Relaxed point defects in Ag6SiSO8 (I41/amd)

Each is one defect in a periodic cell, named by the atoms that it adds and removes. Nearby atoms may have rearranged, and its site needn't be the most stable one. Unless it was free, the lattice is the bulk crystal's, which may come from another functional.

One interstitial F atom (Ag24FO32S4Si4, atomic moments summing to 1 μB), loosely relaxed in r2SCAN:
65
Lattice="-6.9337 -6.9337 0 6.9337 -6.9337 0 3.4669 -3.4669 9.0276" pbc="T T T"
Ag -1.444 -6.91 0.022
Ag 1.443 -6.915 0.025
Ag -1.444 -3.5 0.052
Ag 1.438 -3.501 0.057
F 0.001 -13.33 0.867
O -1.338 -8.653 1.343
O 3.382 -10.981 1.391
O 1.374 -8.645 1.355
O 3.517 -6.449 1.446
O 3.556 -4.032 1.396
O 5.567 -8.837 1.471
O -3.49 -6.462 1.453
O 1.375 -1.884 1.458
Ag 0.009 -5.157 1.948
Ag 0.009 -11.762 2.216
Si 0.014 -8.592 2.269
S -3.467 -5.231 2.274
S 3.483 -5.223 2.273
Si 0.005 -1.824 2.355
Ag -3.469 -8.717 2.551
Ag 3.483 -8.704 2.555
O -2.197 -5.182 3.042
O 2.214 -5.194 3.044
O 2.336 -12.165 3.225
O 0.01 -7.224 3.169
O 4.611 -5.217 3.227
O 0.009 -9.874 3.309
O 6.93 -7.446 3.347
O 0.013 -3.175 3.321
Ag 1.754 -14.237 4.492
Ag 5.168 -10.13 4.542
Ag 5.172 -7.285 4.527
Ag -1.721 -7.239 4.45
Ag 1.767 -7.218 4.485
Ag -1.782 -10.077 4.565
Ag 1.772 -10.08 4.556
Ag 1.765 -3.199 4.561
O 3.494 -14.291 5.708
O -1.135 -12.13 5.806
O 1.12 -5.238 5.818
O 1.281 -12.198 5.908
O 5.632 -12.197 5.907
O -3.494 -10.064 5.921
O 3.471 -10.03 5.891
O 3.467 -7.309 5.864
Ag -0.014 -8.613 6.464
Ag 6.943 -8.628 6.468
S 0.035 -12.156 6.701
S -0.06 -5.225 6.704
Si 3.463 -15.569 6.765
Si 3.462 -8.661 6.802
Ag 3.47 -5.251 7.049
Ag 3.454 -12.169 7.08
O 0.059 -10.905 7.519
O 6.867 -10.894 7.496
O 2.086 -15.471 7.629
O -0.047 -13.319 7.602
O -2.086 -8.584 7.628
O -0.004 -6.378 7.621
O 4.818 -8.655 7.728
O 2.091 -8.648 7.707
Ag -1.767 -10.659 8.811
Ag 8.689 -10.702 8.808
Ag 2.051 -13.819 8.996
Ag 4.886 -13.832 8.997

One interstitial Cl atom (Ag24ClO32S4Si4, charge -1), loosely relaxed in r2SCAN:
65
Lattice="-6.9337 -6.9337 0 6.9337 -6.9337 0 3.4669 -3.4669 9.0276" pbc="T T T"
Cl 0.038 -12.138 1.266
O 5.574 -8.762 1.315
O -1.306 -8.569 1.324
O 1.405 -8.551 1.325
O 1.354 -1.836 1.327
O 3.371 -10.936 1.405
O 3.608 -6.39 1.4
O -3.581 -6.418 1.453
O 3.633 -3.977 1.463
Ag 0.011 -5.192 1.722
Si 0.049 -8.504 2.242
Si -0.008 -1.883 2.239
S -3.425 -5.194 2.268
S 3.465 -5.204 2.27
Ag -3.443 -8.663 2.467
Ag 3.484 -8.661 2.465
O -2.076 -5.187 2.885
O 2.11 -5.206 2.876
O 0.037 -7.116 3.115
O -0.016 -3.266 3.117
O 0.058 -9.747 3.301
O 6.923 -7.57 3.292
O 2.527 -12.098 3.365
O 4.439 -5.243 3.373
Ag 0.014 -12.127 3.715
Ag 1.796 -14.298 4.445
Ag -1.752 -9.97 4.442
Ag -1.687 -7.148 4.417
Ag 1.717 -3.257 4.408
Ag 5.197 -10.198 4.456
Ag 1.806 -9.956 4.502
Ag 5.167 -7.383 4.498
Ag 1.76 -7.131 4.454
O 3.536 -14.248 5.703
O -3.5 -10.053 5.687
O 3.495 -10.038 5.825
O 3.467 -7.308 5.811
O 5.723 -12.133 5.909
O 1.21 -5.207 5.907
O 1.238 -12.184 5.965
O -1.175 -12.123 5.954
Ag 6.978 -8.7 6.411
Ag -0.009 -8.647 6.416
Si -3.447 -8.688 6.625
Si 3.478 -8.668 6.732
S 0.027 -12.15 6.826
S 0.001 -5.2 6.757
Ag 3.484 -12.168 7.02
Ag 3.482 -5.183 6.996
O 2.104 -15.578 7.487
O -2.061 -8.742 7.479
O 6.931 -10.919 7.598
O 2.104 -8.668 7.628
O 4.846 -8.659 7.638
O 0.004 -6.405 7.613
O -0.016 -13.361 7.665
O 0.065 -10.94 7.665
Ag 2.059 -13.786 8.928
Ag 4.929 -13.81 8.915
Ag -2.026 -10.519 8.91
Ag 8.979 -10.476 8.905
Ag 2.044 -10.372 8.99
Ag 4.946 -10.368 8.978
Ag 2.012 -6.953 8.97
Ag 4.916 -6.958 8.986

One interstitial Cl atom (Ag24ClO32S4Si4, charge +1), loosely relaxed in r2SCAN:
65
Lattice="-6.9337 -6.9337 0 6.9337 -6.9337 0 3.4669 -3.4669 9.0276" pbc="T T T"
Ag -1.412 -6.866 0.038
Ag -1.47 -3.449 0.033
Ag 1.442 -3.436 0.023
Ag -1.446 -10.353 0.15
Ag 5.372 -7.017 0.08
O 1.423 -8.57 0.966
O 3.228 -6.227 1.25
O 3.307 -10.913 1.296
O -1.271 -8.612 1.296
O -3.453 -6.398 1.343
O 5.561 -8.695 1.393
O 1.355 -1.758 1.351
O 3.552 -3.841 1.558
Ag 0.086 -12.248 1.781
Ag 0.089 -5.148 1.941
Si 0.184 -8.593 2.075
S 3.393 -12.105 2.158
S 3.45 -5.151 2.236
Si 0.007 -1.755 2.295
Ag 3.433 -8.6 2.426
Ag -3.475 -8.59 2.643
O 0.429 -10.015 2.824
O 4.728 -5.472 2.916
O 0.242 -7.234 2.959
O -2.296 -5.02 2.977
O 2.23 -12.201 3.06
O 6.959 -7.329 3.21
O 2.353 -5.098 3.215
O 0.009 -3.122 3.199
Ag -0.846 -11.157 4.236
Ag -1.927 -6.773 4.229
Ag 1.941 -10.078 4.381
Ag 1.823 -7.224 4.39
Ag 5.228 -10.1 4.549
Ag 5.215 -7.291 4.528
Ag 1.638 -14.173 4.635
Ag 1.602 -3.181 4.651
Cl -1.561 -8.94 5.011
O 3.447 -7.279 5.807
O 3.5 -9.997 5.878
O 1.059 -5.364 5.862
O 5.586 -12.161 5.985
O 1.139 -12.053 6.031
O 3.15 -14.255 6.107
O -1.268 -12.259 6.168
O 3.015 -3.163 6.196
Ag 0.277 -8.673 6.533
Ag 6.933 -8.659 6.528
S 6.841 -12.202 6.774
Si 3.48 -8.612 6.75
Si 3.181 -15.626 6.987
S -0.007 -12.149 6.96
Ag 3.391 -12.12 7.076
Ag 3.349 -5.232 7.059
O 6.929 -10.962 7.585
O 2.156 -8.625 7.732
O 4.843 -8.542 7.662
O -0.105 -6.442 7.678
O 0.09 -13.362 7.795
O -0.054 -10.946 7.81
O -2.386 -8.721 7.923
O 1.89 -15.564 8.047
Ag 4.812 -13.853 8.929
Ag 4.87 -10.286 8.861
Ag -2.125 -10.513 9.008
